Relaxed crystal structures

CaCdGe2As4 (I-4), relaxed in r2SCAN+rVV10:
{"group": "I-4", "cell": {"a": 6.43, "c": 10.028}, "sites": [["Ca", "2a", 0, 0, 0], ["Cd", "2c", 0, 0.5, 0.25], ["Ge", "2b", 0, 0, 0.5], ["Ge", "2d", 0, 0.5, 0.75], ["As", "8g", 0.2026, 0.2399, 0.6289]]}

CaCdGe2As4 (I-4), relaxed in r2SCAN:
{"group": "I-4", "cell": {"a": 6.384, "c": 10.39}, "sites": [["Ca", "2a", 0, 0, 0], ["Cd", "2c", 0, 0.5, 0.25], ["Ge", "2b", 0, 0, 0.5], ["Ge", "2d", 0, 0.5, 0.75], ["As", "8g", 0.2029, 0.2404, 0.6286]]}

MgZnGe2As4 (I-4), relaxed in r2SCAN+rVV10:
{"group": "I-4", "cell": {"a": 5.78, "c": 11.184}, "sites": [["Mg", "2a", 0, 0, 0], ["Zn", "2c", 0, 0.5, 0.25], ["Ge", "2b", 0, 0, 0.5], ["Ge", "2d", 0, 0.5, 0.75], ["As", "8g", 0.2375, 0.2415, 0.6285]]}
